Relaxed structures from a DFT study of an O vacancy in amorphous Ga-Zn oxide (Ga:Zn = 1:2)

They can include metastable forms and reference structures, such as a clean host or a free molecule. Learned potentials proposed many of the starting structures, and made any amorphous part.

A periodic cell (Ga24O83Zn48, charge +2), relaxed in r2SCAN:
155
Lattice="12.5606 0 0 0 12.5606 0 0 0 12.5606" pbc="T T T"
Zn 7.824 7.26 0.222
Zn 3.972 9.837 0.406
O 2.142 10.639 0.515
O 12.2 3.738 0.679
Zn 1.404 4.498 0.817
Ga 5.878 4.816 0.75
O 9.468 8.065 0.794
Zn 5.19 12.484 0.925
Zn 3.103 6.626 1.046
O 0.309 0.3 1.12
O 3.55 0.925 1.061
Zn 0.922 9.301 1.237
Ga 8.173 11.762 1.238
Ga 3.469 2.679 1.576
Ga 11.397 11.793 1.581
Zn 0.241 2.114 1.719
O 6.84 6.138 1.678
O 3.802 8.255 1.704
O 11.593 9.914 1.682
Zn 2.199 12.202 1.7
O 6.859 0.369 1.775
Zn 5.66 7.744 1.886
O 7.478 10.171 1.897
O 5.097 3.553 1.959
O 9.698 12.266 2.108
Zn 11.158 4.396 2.196
Zn 10.351 7.221 2.152
O 4.45 10.87 2.192
O 2.055 5.582 2.414
O 2.001 2.929 2.655
O 11.403 2.537 2.998
O 11.631 6.171 3.03
Ga 6.013 10.42 3
O 9.374 4.467 3.132
O 1.21 8.785 3.071
Zn 3.09 9.403 3.119
Zn 8.262 8.975 3.178
Zn 7.881 5.735 3.29
Zn 0.89 6.903 3.374
O 6.164 8.636 3.645
Zn 12.017 9.644 3.575
Zn 6.988 0.705 3.693
Zn 9.578 2.662 3.712
O 9.028 7.308 3.679
O 11.825 11.667 3.672
O 2.331 12.084 3.661
Ga 5.493 3.508 3.752
Ga 2.287 4.427 3.943
Zn 9.842 11.901 4.094
O 6.163 11.591 4.414
O 8.854 1.121 4.549
O 5.696 1.892 4.479
O 4.052 4.418 4.542
O 6.62 4.834 4.482
Zn 12.32 2.635 4.641
Zn 10.328 5.725 4.62
O 8.834 10.285 4.601
Zn 4.044 11.744 4.617
Ga 0.799 12.117 4.637
O 3.717 9.745 4.888
O 1.594 6.107 5.025
O 11.496 8.942 5.223
O 1.404 3.468 5.307
O 11.149 4.089 5.427
Zn 5.266 8.678 5.45
O 0.332 1.053 5.588
Ga 5.258 5.39 5.588
Zn 9.574 8.649 5.576
Zn 7.356 10.849 5.855
Zn 0.35 4.976 5.992
O 1.064 10.874 6.045
O 9.975 6.821 6.235
O 4.626 6.964 6.185
Zn 5.16 1.543 6.341
Zn 2.492 9.679 6.335
O 4.284 12.36 6.439
Zn 8.747 1.388 6.476
Zn 2.632 6.733 6.532
Ga 12.057 10.069 6.537
Zn 1.909 1.935 6.568
O 10.993 11.584 6.78
O 5.882 9.89 6.931
O 8.213 12.179 7.142
O 3.645 2.424 7.159
O 8.618 4.519 7.236
Zn 11.843 0.71 7.286
O 6.955 1.975 7.269
Zn 10.524 3.973 7.258
O 5.455 4.624 7.341
O 8.766 9.433 7.282
Ga 8.72 6.352 7.534
O 7.102 7.115 7.573
O 2.557 8.329 7.572
O 12.096 5.312 7.705
Zn 11.378 7.183 7.733
Ga 9.508 11.028 7.739
O 10.288 2.034 7.773
Ga 7.078 3.73 7.798
O 2.449 5.151 7.834
Ga 4.885 11.259 7.759
O 11.876 9.02 8.035
O 0.982 1.074 8.149
Zn 5.39 6.607 8.149
Ga 3.792 3.911 8.16
Zn 7.144 8.973 8.27
Zn 7.391 0.616 8.729
Ga 0.939 5.25 8.936
O 9.904 6.622 8.906
O 6.077 11.885 9.062
O 3.566 11.337 9.159
Zn 1.815 12.155 9.152
Zn 2.754 7.886 9.411
O 10.185 11.08 9.448
O 7.117 3.646 9.6
Ga 10.074 2.032 9.706
O 4.413 6.74 9.733
O 1.014 6.951 9.658
Ga 11.58 9.818 9.68
Zn 0.691 2.096 9.795
O 4.034 3.733 9.942
O 6.372 9.014 9.998
O 8.739 0.831 10.105
O 0.574 3.946 10.141
O 0.541 10.811 10.079
Ga 4.824 12.036 10.415
O 11.55 1.344 10.49
O 9.826 3.639 10.602
Zn 5.677 2.889 10.694
Ga 10.031 6.923 10.687
O 10.554 8.71 10.741
O 1.699 0.71 10.837
Ga 5.129 7.971 10.938
O 4.881 1.192 11.049
Ga 8.154 4.366 10.963
Ga 9.588 11.956 10.972
O 3.415 8.799 11.126
Zn 3.434 5.007 11.227
O 8.45 6.155 11.309
Zn 1.771 9.898 11.25
Zn 11.585 4.107 11.399
Ga 0.499 6.928 11.438
O 11.433 6.074 11.546
Zn 3.097 1.694 11.609
Zn 6.845 10.03 11.588
Zn 0.034 12.528 11.555
O 5.172 11.129 11.991
O 8.225 11.28 12.011
O 6.825 3.791 12.147
O 0.407 8.616 12.093
O 1.897 5.989 12.168
O 10.978 11.527 12.157
O 2.888 3.406 12.537
O 6.16 8.314 12.514
O 4.606 5.867 12.552
Zn 10.791 9.309 12.554

A periodic cell (Ga24O83Zn48, charge +2), relaxed in HSE06:
155
Lattice="12.5606 0 0 0 12.5606 0 0 0 12.5606" pbc="T T T"
O 4.589 5.81 0.036
Zn 7.819 7.237 0.19
Zn 3.959 9.841 0.396
O 2.13 10.632 0.531
O 12.191 3.736 0.684
Zn 1.397 4.489 0.842
Ga 5.886 4.79 0.763
O 9.471 8.033 0.757
Zn 5.192 12.486 0.913
O 0.296 0.294 1.125
O 3.55 0.924 1.075
Zn 3.106 6.603 1.064
Zn 0.904 9.3 1.243
Ga 8.173 11.767 1.244
Ga 3.462 2.675 1.588
Ga 11.391 11.78 1.573
Zn 0.215 2.108 1.714
O 6.84 6.132 1.663
O 3.803 8.247 1.688
O 11.581 9.908 1.689
Zn 2.197 12.199 1.711
O 6.859 0.371 1.772
Zn 5.66 7.741 1.853
O 7.478 10.177 1.899
O 5.099 3.529 1.968
O 9.702 12.267 2.102
Zn 11.151 4.397 2.201
Zn 10.32 7.222 2.156
O 4.448 10.867 2.18
O 2.049 5.576 2.431
O 1.999 2.936 2.66
O 11.404 2.541 3.008
O 11.618 6.174 3.023
Ga 6.006 10.424 2.987
O 9.362 4.461 3.121
O 1.211 8.771 3.07
Zn 3.097 9.383 3.107
Zn 8.231 8.98 3.211
Zn 7.872 5.729 3.279
Zn 0.878 6.891 3.385
O 6.153 8.643 3.628
Zn 12.045 9.656 3.586
Zn 6.972 0.706 3.69
Zn 9.571 2.65 3.675
O 9.011 7.306 3.67
O 11.828 11.666 3.675
O 2.323 12.098 3.671
Ga 5.486 3.504 3.757
Ga 2.288 4.425 3.953
Zn 9.841 11.903 4.082
O 6.158 11.588 4.401
O 8.847 1.123 4.541
O 5.697 1.898 4.486
O 4.053 4.418 4.545
O 6.609 4.831 4.473
Zn 10.323 5.725 4.614
O 8.828 10.291 4.606
Zn 4.037 11.74 4.619
Ga 0.793 12.126 4.643
Zn 12.319 2.642 4.653
O 3.711 9.741 4.876
O 1.595 6.099 5.03
O 11.495 8.959 5.229
O 1.408 3.466 5.311
O 11.154 4.101 5.432
Zn 5.26 8.683 5.444
O 0.329 1.057 5.59
Ga 5.261 5.38 5.589
Zn 9.583 8.664 5.59
Zn 7.356 10.869 5.852
Zn 0.355 4.971 5.997
O 1.056 10.872 6.035
O 9.971 6.825 6.229
O 4.641 6.958 6.171
Zn 5.161 1.553 6.348
Zn 2.477 9.67 6.314
O 4.292 12.367 6.433
Zn 8.743 1.394 6.466
Zn 2.646 6.719 6.532
Ga 12.055 10.077 6.544
Zn 1.916 1.942 6.578
O 11.005 11.589 6.807
O 5.882 9.907 6.921
O 8.225 12.187 7.142
O 3.654 2.438 7.173
O 8.615 4.532 7.248
Zn 11.851 0.722 7.291
O 6.967 1.987 7.27
Zn 10.522 3.986 7.258
O 5.466 4.627 7.343
O 8.782 9.449 7.286
Ga 8.726 6.362 7.534
O 7.117 7.131 7.582
O 2.549 8.323 7.55
O 12.108 5.324 7.706
Zn 11.375 7.189 7.727
Ga 9.515 11.04 7.746
O 10.292 2.046 7.779
Ga 7.085 3.733 7.81
O 2.455 5.147 7.844
Ga 4.891 11.277 7.754
O 11.883 9.025 8.036
O 0.993 1.075 8.15
Zn 5.406 6.607 8.134
Ga 3.801 3.919 8.173
Zn 7.152 8.99 8.256
Zn 7.405 0.624 8.727
Ga 0.942 5.252 8.937
O 9.909 6.625 8.901
O 6.071 11.918 9.048
O 3.577 11.353 9.147
Zn 1.814 12.15 9.163
Zn 2.761 7.877 9.39
O 10.175 11.069 9.458
O 7.126 3.63 9.607
Ga 10.079 2.028 9.707
O 4.443 6.788 9.716
O 1.036 6.938 9.673
Ga 11.578 9.818 9.676
Zn 0.695 2.087 9.799
O 4.058 3.76 9.949
O 6.388 9.075 9.985
O 8.753 0.825 10.104
O 0.572 3.941 10.126
O 0.535 10.804 10.083
Ga 4.829 12.04 10.405
O 11.552 1.339 10.484
O 9.827 3.621 10.614
Zn 5.677 2.889 10.707
Ga 10.037 6.917 10.681
O 10.569 8.7 10.732
O 1.696 0.704 10.842
Ga 5.133 8.042 10.888
Ga 8.16 4.349 10.968
Ga 9.588 11.952 10.977
O 4.877 1.188 11.053
O 3.415 8.832 11.099
Zn 3.417 4.969 11.274
O 8.457 6.138 11.284
Zn 1.752 9.889 11.268
Zn 11.591 4.105 11.396
Ga 0.504 6.917 11.442
O 11.44 6.069 11.529
Zn 3.096 1.656 11.642
Zn 6.849 10.046 11.605
Zn 0.025 12.53 11.556
O 5.169 11.135 11.982
O 8.228 11.296 12.021
O 0.407 8.597 12.104
O 6.84 3.781 12.157
O 1.885 5.976 12.189
O 10.973 11.523 12.159
O 2.864 3.377 12.55
O 6.159 8.303 12.478
Zn 10.79 9.291 12.552

A periodic cell (Ga24O83Zn48), relaxed in r2SCAN:
155
Lattice="12.5606 0 0 0 12.5606 0 0 0 12.5606" pbc="T T T"
O 3.129 3.411 0.008
O 4.494 5.913 0.187
Zn 7.956 7.266 0.234
Zn 3.917 9.989 0.373
Zn 5.238 0.213 0.522
Zn 1.337 4.189 0.516
O 2.044 10.673 0.484
O 12.022 3.741 0.604
Ga 5.968 4.889 0.732
O 9.477 8.165 1.022
Ga 8.095 11.691 0.978
O 0.252 0.309 1.065
O 3.587 1.029 1.201
Zn 0.979 9.248 1.312
Ga 11.33 11.759 1.337
Zn 2.92 6.485 1.399
O 6.869 0.424 1.47
O 3.791 8.207 1.629
O 11.642 9.949 1.579
Zn 0.004 2.077 1.67
O 6.896 6.225 1.663
O 7.269 10.229 1.73
Zn 2.227 12.226 1.687
Ga 3.564 2.801 1.815
O 5.407 3.578 1.894
O 9.63 12.183 1.851
Zn 5.686 7.801 1.96
O 1.673 3.093 2.21
Zn 11.158 4.462 2.192
O 4.248 10.866 2.156
Zn 10.299 7.258 2.417
Ga 5.883 10.574 2.894
O 2.087 5.836 2.97
Zn 8.22 9.15 2.992
O 11.509 2.665 3.116
Zn 3.108 9.342 3.106
O 9.361 4.586 3.169
O 11.626 6.182 3.172
O 1.188 8.843 3.155
Zn 6.916 0.884 3.332
Zn 7.859 5.827 3.365
Zn 11.985 9.791 3.494
O 6.051 8.831 3.606
O 11.766 11.797 3.602
O 2.251 12.335 3.626
O 3.665 3.393 3.721
O 8.832 7.514 3.739
Ga 5.477 3.733 3.781
Ga 1.975 4.176 3.778
Zn 0.784 7.036 3.855
Zn 9.782 12.012 3.876
Zn 9.743 2.81 3.98
O 6 11.841 4.24
O 8.789 1.162 4.26
O 8.704 10.484 4.365
O 6.076 2.164 4.484
O 6.37 5.184 4.471
Zn 3.93 11.856 4.516
Ga 0.71 12.263 4.577
Zn 10.414 5.505 4.711
Zn 12.539 2.924 4.761
O 3.567 9.913 4.876
O 11.293 9.031 5.043
O 10.89 3.72 5.42
Zn 9.423 8.513 5.431
Zn 5.096 8.807 5.377
O 0.559 1.238 5.616
Zn 7.317 11.006 5.631
O 4.448 7.031 5.724
O 0.942 6.837 5.782
O 0.956 10.911 5.91
Zn 8.065 1.412 5.971
Zn 0.924 4.906 6.023
Ga 5.883 6.001 6.086
O 9.973 6.689 6.133
Zn 5.101 1.791 6.151
O 4.025 0.016 6.391
Zn 2.385 9.792 6.397
Ga 11.936 10.076 6.385
Zn 2.723 6.984 6.592
O 5.839 10.12 6.739
O 10.999 11.655 6.689
Zn 2.281 1.224 6.794
O 3.544 2.623 6.911
O 7.143 7.072 6.964
O 8.747 9.541 6.982
O 8.129 12.301 7.018
O 8.654 4.335 7.082
Zn 11.881 0.777 7.213
O 6.78 2.066 7.166
Zn 10.587 3.849 7.32
O 5.501 4.618 7.281
Zn 11.568 7.033 7.286
Ga 8.719 6.159 7.535
Ga 9.444 11.151 7.545
O 12.222 5.085 7.589
O 2.435 5.196 7.635
Ga 4.864 11.45 7.638
O 2.938 8.593 7.672
O 11.92 8.919 7.814
Zn 7.127 9.001 7.85
O 10.631 2.034 7.987
Ga 7.096 3.79 7.959
Ga 3.857 4.043 8.008
O 1.028 0.827 8.227
O 10.051 6.684 8.695
Zn 7.409 0.917 8.769
Ga 0.997 5.253 8.886
O 6.057 12.104 8.939
O 7.453 5.429 9.102
O 3.596 11.396 9.076
O 10.144 10.888 9.251
Zn 1.746 11.925 9.301
Zn 6.282 6.865 9.425
Zn 3.005 7.941 9.43
Ga 11.551 9.645 9.466
O 7.236 2.853 9.575
Zn 0.838 2.106 9.691
O 1.278 6.904 9.687
O 6.667 8.731 9.655
Ga 10.137 2.024 9.771
O 4.037 3.715 9.797
O 8.929 0.681 10.048
O 0.548 10.533 9.954
O 0.873 3.948 10.147
O 4.453 6.643 10.066
Ga 4.838 12.063 10.322
O 9.764 3.716 10.422
Ga 10.142 6.82 10.49
Zn 5.606 2.86 10.632
Ga 8.087 4.496 10.639
O 11.7 1.81 10.739
O 10.657 8.614 10.706
Ga 9.573 11.704 10.814
O 1.734 0.664 10.87
O 4.869 1.133 11.216
Zn 3.444 4.913 11.205
Zn 11.573 3.949 11.26
O 11.574 5.942 11.263
O 3.325 8.758 11.289
Zn 1.594 9.77 11.331
Zn 6.732 9.79 11.28
O 8.671 6.18 11.399
Ga 0.608 6.805 11.418
Zn 12.54 0.241 11.602
Ga 4.649 7.5 11.711
Zn 3.036 1.644 11.803
O 6.66 4.12 11.81
O 8.184 11.031 11.804
O 5.207 11.078 11.846
O 11.03 11.592 11.954
O 0.392 8.416 12.247
O 1.907 5.879 12.331
O 6.187 8.234 12.452
Zn 10.92 9.018 12.559

A periodic cell (Ga24O83Zn48), relaxed in HSE06:
155
Lattice="12.5606 0 0 0 12.5606 0 0 0 12.5606" pbc="T T T"
O 3.12 3.413 0.033
Zn 10.928 8.976 0.005
O 4.508 5.915 0.163
Zn 7.955 7.256 0.236
Zn 3.914 9.991 0.358
Zn 5.246 0.219 0.509
O 2.044 10.678 0.476
O 12.032 3.758 0.615
Zn 1.343 4.224 0.592
Ga 5.968 4.885 0.73
O 9.494 8.121 1.004
Ga 8.095 11.694 0.98
O 0.233 0.305 1.074
O 3.595 1.027 1.201
Zn 0.962 9.276 1.298
Ga 11.316 11.749 1.306
Zn 2.937 6.498 1.365
O 6.868 0.42 1.474
O 3.796 8.207 1.624
O 11.63 9.951 1.576
Zn 12.542 2.08 1.665
O 6.884 6.224 1.661
O 7.277 10.235 1.737
Zn 2.231 12.229 1.692
Ga 3.564 2.793 1.818
O 9.633 12.19 1.839
O 5.408 3.581 1.893
Zn 5.688 7.814 1.945
O 4.248 10.862 2.142
O 1.669 3.041 2.225
Zn 11.147 4.464 2.197
Zn 10.27 7.254 2.443
O 2.037 5.779 2.865
Ga 5.879 10.588 2.88
O 11.483 2.663 3.107
O 1.19 8.841 3.13
Zn 8.187 9.173 3.051
Zn 3.105 9.353 3.092
O 9.349 4.604 3.17
O 11.614 6.179 3.175
Zn 6.912 0.888 3.338
Zn 7.844 5.832 3.364
Zn 12.008 9.803 3.499
O 6.055 8.848 3.593
O 11.768 11.793 3.627
O 2.247 12.313 3.634
O 3.665 3.416 3.702
Ga 5.474 3.733 3.774
Ga 1.966 4.162 3.759
Zn 0.802 7.016 3.799
O 8.814 7.523 3.752
Zn 9.787 12.031 3.861
Zn 9.726 2.829 3.968
O 5.992 11.841 4.231
O 8.781 1.179 4.263
O 8.699 10.521 4.375
O 6.051 2.165 4.479
O 6.372 5.169 4.479
Zn 3.929 11.849 4.53
Ga 0.712 12.252 4.59
Zn 12.519 2.892 4.749
Zn 10.425 5.506 4.719
O 3.57 9.905 4.867
O 11.284 9.043 5.041
O 10.891 3.72 5.417
Zn 9.434 8.502 5.447
Zn 5.102 8.812 5.368
O 0.566 1.229 5.62
Zn 7.312 11.022 5.637
O 1.033 6.836 5.704
O 4.483 7.028 5.707
O 0.948 10.892 5.911
Zn 8.081 1.404 5.987
Zn 0.925 4.937 6.009
Ga 5.891 5.986 6.091
O 9.955 6.677 6.148
Zn 5.105 1.8 6.162
O 4.03 0.017 6.398
Zn 2.376 9.761 6.373
Ga 11.928 10.07 6.388
Zn 2.763 6.973 6.578
O 5.836 10.13 6.741
O 11.01 11.647 6.726
Zn 2.287 1.229 6.802
O 3.549 2.625 6.93
O 7.133 7.056 6.99
O 8.747 9.544 6.981
O 8.142 12.299 7.027
O 8.653 4.325 7.097
Zn 11.893 0.77 7.228
O 6.788 2.067 7.165
Zn 10.594 3.85 7.313
O 5.505 4.612 7.289
Zn 11.502 7.039 7.356
Ga 8.701 6.141 7.547
O 12.225 5.129 7.575
O 2.447 5.197 7.639
Ga 9.447 11.142 7.552
Ga 4.862 11.457 7.643
O 2.949 8.583 7.659
O 11.903 8.919 7.822
Zn 7.125 9.011 7.846
O 10.666 2.051 8.008
Ga 7.096 3.782 7.97
Ga 3.862 4.046 8.019
O 1.039 0.828 8.233
O 10.015 6.675 8.716
Zn 7.409 0.916 8.776
Ga 1.003 5.265 8.868
O 6.051 12.109 8.938
O 7.448 5.409 9.114
O 3.598 11.411 9.078
O 10.129 10.872 9.26
Zn 1.744 11.932 9.32
Zn 6.294 6.869 9.409
Zn 3.013 7.928 9.416
Ga 11.55 9.652 9.474
O 7.231 2.842 9.578
Zn 0.831 2.109 9.695
O 1.278 6.906 9.682
O 6.693 8.731 9.653
Ga 10.144 2.032 9.782
O 4.043 3.724 9.806
O 0.555 10.521 9.95
O 8.948 0.681 10.034
O 4.47 6.658 10.05
O 0.862 3.957 10.112
Ga 4.838 12.069 10.318
O 9.757 3.708 10.445
Ga 10.135 6.819 10.505
Zn 5.611 2.864 10.639
Ga 8.088 4.49 10.649
O 10.666 8.606 10.704
O 11.701 1.827 10.751
Ga 9.57 11.707 10.812
O 1.731 0.682 10.877
O 4.867 1.133 11.213
Zn 3.425 4.901 11.217
Zn 11.581 3.953 11.269
O 11.574 5.946 11.256
O 3.33 8.753 11.286
Zn 1.592 9.75 11.331
Zn 6.738 9.795 11.275
O 8.666 6.173 11.398
Ga 0.61 6.796 11.406
Zn 12.539 0.271 11.618
Ga 4.661 7.501 11.69
Zn 3.043 1.65 11.813
O 6.676 4.105 11.826
O 8.183 11.049 11.806
O 5.207 11.082 11.833
O 11.029 11.61 11.939
O 0.396 8.399 12.248
O 1.909 5.872 12.312
O 6.189 8.234 12.442

A periodic cell (Ga24O83Zn48), relaxed in r2SCAN:
155
Lattice="12.5606 0 0 0 12.5606 0 0 0 12.5606" pbc="T T T"
Zn 10.904 9.031 0.007
O 4.494 5.904 0.063
Zn 7.924 7.262 0.261
Zn 3.942 9.932 0.339
O 2.07 10.647 0.436
Zn 5.276 0.137 0.457
O 12.168 3.727 0.7
Ga 5.894 4.879 0.745
Zn 1.377 4.424 0.871
O 9.452 8.173 1.028
Ga 8.112 11.746 0.983
O 0.3 0.321 1.084
O 3.611 0.942 1.069
Zn 2.951 6.571 1.268
Zn 0.968 9.277 1.276
Ga 11.357 11.79 1.369
O 6.855 0.459 1.47
Ga 3.579 2.7 1.592
O 11.635 9.965 1.575
O 6.843 6.183 1.688
O 3.805 8.205 1.675
O 7.3 10.269 1.716
Zn 2.264 12.176 1.657
Zn 0.185 2.083 1.768
O 9.65 12.248 1.842
O 5.101 3.719 2.012
Zn 5.691 7.802 1.964
O 4.27 10.859 2.102
Zn 11.168 4.43 2.215
Zn 10.279 7.25 2.407
O 1.993 2.884 2.519
O 1.846 5.611 2.545
Ga 5.899 10.599 2.865
Zn 8.223 9.161 2.985
O 11.582 2.642 3.145
O 9.384 4.561 3.148
O 1.19 8.816 3.102
Zn 3.098 9.364 3.101
O 11.589 6.176 3.178
Zn 6.821 0.946 3.348
Zn 7.885 5.802 3.359
Zn 11.99 9.769 3.49
O 6.094 8.86 3.575
O 11.755 11.794 3.583
O 2.252 12.283 3.593
Zn 0.798 6.964 3.673
O 8.824 7.513 3.737
Ga 5.311 3.877 3.924
Ga 2.08 4.232 3.873
Zn 9.757 12.036 3.85
Zn 9.78 2.789 3.972
O 8.724 1.196 4.246
O 6.001 11.847 4.23
O 5.707 2.145 4.35
O 8.71 10.502 4.358
Zn 3.937 11.867 4.503
O 3.721 4.353 4.582
O 6.539 5.116 4.564
Ga 0.709 12.262 4.551
Zn 10.396 5.505 4.733
Zn 0.03 2.979 4.79
O 3.594 9.919 4.852
O 11.279 9.017 5.035
O 10.873 3.708 5.417
Zn 9.416 8.503 5.428
Zn 5.156 8.854 5.352
O 1.161 6.805 5.544
O 0.567 1.228 5.602
Zn 7.332 11.03 5.624
O 4.57 7.089 5.705
O 0.941 10.88 5.861
Zn 8.139 1.402 6.012
Zn 0.911 4.96 5.993
Ga 5.907 5.968 6.097
Zn 5.064 1.812 6.165
O 9.909 6.677 6.169
Zn 2.37 9.75 6.333
Ga 11.928 10.062 6.372
O 3.994 12.556 6.369
Zn 2.834 6.949 6.492
O 5.865 10.142 6.732
O 11.002 11.644 6.696
Zn 2.265 1.185 6.805
O 8.747 9.541 6.975
O 8.159 12.303 7.041
O 6.785 2.074 7.105
O 3.555 2.519 7.108
O 8.658 4.308 7.129
O 7.094 7.038 7.127
Zn 11.866 0.778 7.189
Zn 10.6 3.859 7.314
O 5.502 4.612 7.322
Zn 11.434 7.05 7.404
O 12.202 5.184 7.54
O 2.441 5.216 7.618
Ga 8.689 6.118 7.596
O 2.92 8.563 7.611
Ga 9.46 11.134 7.565
Ga 4.84 11.448 7.609
O 11.871 8.905 7.807
Zn 7.139 9.065 7.889
O 10.671 2.066 8.017
Ga 7.089 3.763 7.99
Ga 3.843 4.056 8.021
O 0.988 0.782 8.214
Zn 7.405 0.899 8.769
Ga 0.992 5.284 8.836
O 9.998 6.652 8.771
O 6.048 12.091 8.903
O 3.58 11.37 9.051
O 7.445 5.355 9.181
Zn 6.274 6.854 9.23
O 10.14 10.85 9.273
Zn 1.716 11.88 9.274
Zn 2.976 7.929 9.37
Ga 11.54 9.603 9.483
Zn 0.816 2.098 9.639
O 7.213 2.784 9.581
O 1.214 6.94 9.645
O 6.703 8.716 9.678
Ga 10.146 2.051 9.798
O 4.026 3.743 9.827
O 4.469 6.686 9.908
O 0.557 10.461 9.922
O 8.967 0.674 10.019
O 0.868 3.949 10.057
Ga 4.83 12.037 10.283
O 9.756 3.7 10.523
Zn 5.585 2.858 10.62
Ga 10.117 6.766 10.569
Ga 8.071 4.455 10.722
O 10.646 8.568 10.726
O 1.699 0.629 10.813
O 11.715 1.855 10.773
Ga 9.601 11.716 10.823
O 4.852 1.116 11.161
Zn 3.286 4.867 11.183
Zn 11.661 3.905 11.331
O 11.566 5.897 11.319
O 3.348 8.716 11.278
Zn 1.619 9.724 11.296
Zn 6.778 9.789 11.284
Ga 0.577 6.811 11.383
O 8.66 6.126 11.489
Zn 12.545 0.283 11.633
Ga 4.728 7.47 11.559
Zn 3.014 1.625 11.677
O 5.223 11.051 11.801
O 8.199 11.068 11.811
O 6.656 4.003 11.913
O 11.054 11.616 11.968
O 1.915 5.903 12.241
O 0.377 8.412 12.233
O 2.941 3.373 12.532
O 6.18 8.228 12.453

A periodic cell (Ga24O83Zn48), relaxed in HSE06:
155
Lattice="12.5606 0 0 0 12.5606 0 0 0 12.5606" pbc="T T T"
Zn 10.905 8.997 0.012
O 4.5 5.903 0.066
Zn 7.927 7.248 0.26
Zn 3.933 9.942 0.329
Zn 5.282 0.149 0.443
O 2.064 10.65 0.439
O 12.17 3.735 0.698
Ga 5.893 4.875 0.747
Zn 1.38 4.424 0.857
O 9.466 8.133 1.014
Ga 8.11 11.747 0.986
O 0.283 0.324 1.091
O 3.615 0.949 1.064
Zn 2.953 6.565 1.266
Zn 0.946 9.296 1.27
Ga 11.346 11.787 1.349
O 6.853 0.456 1.47
Ga 3.576 2.702 1.588
O 11.621 9.97 1.573
O 6.836 6.182 1.685
O 3.804 8.202 1.663
O 7.306 10.275 1.726
Zn 2.266 12.183 1.661
Zn 0.173 2.092 1.762
O 9.649 12.252 1.834
O 5.096 3.717 2.009
Zn 5.689 7.812 1.951
O 4.268 10.856 2.095
Zn 11.171 4.435 2.216
Zn 10.255 7.245 2.433
O 1.994 2.88 2.514
O 1.845 5.603 2.531
Ga 5.894 10.611 2.855
Zn 8.197 9.182 3.038
O 11.563 2.644 3.132
O 9.379 4.579 3.141
O 1.187 8.816 3.087
Zn 3.096 9.368 3.086
O 11.588 6.176 3.178
Zn 6.818 0.953 3.351
Zn 7.87 5.804 3.359
Zn 12.008 9.787 3.495
O 6.088 8.873 3.565
O 11.756 11.795 3.596
O 2.246 12.273 3.599
Zn 0.802 6.962 3.66
O 8.808 7.52 3.75
Zn 9.757 12.053 3.839
Ga 5.304 3.878 3.921
Ga 2.079 4.233 3.857
Zn 9.768 2.806 3.953
O 5.993 11.85 4.221
O 8.718 1.213 4.25
O 5.696 2.151 4.345
O 8.703 10.534 4.369
Zn 3.932 11.858 4.514
O 3.716 4.366 4.559
O 6.534 5.107 4.566
Ga 0.709 12.254 4.56
Zn 10.411 5.497 4.734
Zn 0.018 2.954 4.776
O 3.59 9.91 4.844
O 11.273 9.029 5.032
Zn 5.151 8.856 5.345
O 10.873 3.701 5.413
Zn 9.428 8.488 5.445
O 1.203 6.802 5.517
O 0.57 1.219 5.604
Zn 7.324 11.045 5.629
O 4.598 7.086 5.71
O 0.931 10.863 5.857
Zn 8.159 1.399 6.028
Zn 0.919 4.974 5.996
Ga 5.921 5.958 6.102
Zn 5.072 1.816 6.168
O 9.914 6.663 6.175
Zn 2.357 9.72 6.312
Ga 11.917 10.06 6.375
O 4 12.558 6.373
Zn 2.86 6.932 6.49
O 5.86 10.147 6.732
O 11.007 11.639 6.724
Zn 2.271 1.191 6.808
O 8.75 9.541 6.977
O 8.168 12.301 7.046
O 6.794 2.075 7.105
O 3.56 2.526 7.104
O 8.661 4.302 7.141
O 7.106 7.025 7.127
Zn 11.876 0.772 7.201
Zn 10.607 3.853 7.307
O 5.51 4.607 7.324
Zn 11.42 7.048 7.426
O 12.213 5.193 7.54
O 2.451 5.211 7.628
Ga 8.691 6.106 7.598
O 2.918 8.55 7.602
Ga 9.46 11.127 7.571
Ga 4.839 11.451 7.611
O 11.862 8.909 7.811
Zn 7.135 9.057 7.877
O 10.687 2.07 8.03
Ga 7.092 3.759 7.996
Ga 3.852 4.053 8.023
O 1 0.784 8.216
Zn 7.403 0.897 8.772
Ga 0.998 5.282 8.834
O 9.99 6.64 8.776
O 6.042 12.095 8.9
O 3.583 11.381 9.049
O 7.442 5.343 9.187
Zn 6.293 6.858 9.254
O 10.129 10.843 9.281
Zn 1.714 11.885 9.289
Zn 2.988 7.915 9.361
Ga 11.538 9.611 9.485
Zn 0.804 2.097 9.644
O 7.211 2.78 9.581
O 1.222 6.931 9.648
O 6.725 8.72 9.674
Ga 10.143 2.052 9.803
O 4.037 3.747 9.826
O 4.486 6.695 9.925
O 0.559 10.455 9.922
O 8.974 0.672 10.012
O 0.859 3.951 10.045
Ga 4.83 12.038 10.277
O 9.746 3.689 10.537
Zn 5.592 2.858 10.623
Ga 10.118 6.767 10.569
Ga 8.071 4.454 10.726
O 10.656 8.563 10.72
O 1.692 0.641 10.82
O 11.708 1.863 10.775
Ga 9.595 11.718 10.825
O 4.852 1.113 11.154
Zn 3.302 4.868 11.188
Zn 11.653 3.909 11.332
O 11.567 5.901 11.311
O 3.346 8.72 11.273
Zn 1.608 9.713 11.305
Zn 6.777 9.792 11.281
Ga 0.581 6.804 11.379
O 8.657 6.127 11.474
Zn 12.537 0.306 11.647
Ga 4.718 7.477 11.573
Zn 3.021 1.623 11.677
O 5.22 11.056 11.791
O 8.196 11.079 11.816
O 6.663 4.002 11.921
O 11.047 11.634 11.962
O 1.919 5.904 12.235
O 0.375 8.396 12.237
O 6.181 8.225 12.447
O 2.943 3.372 12.532
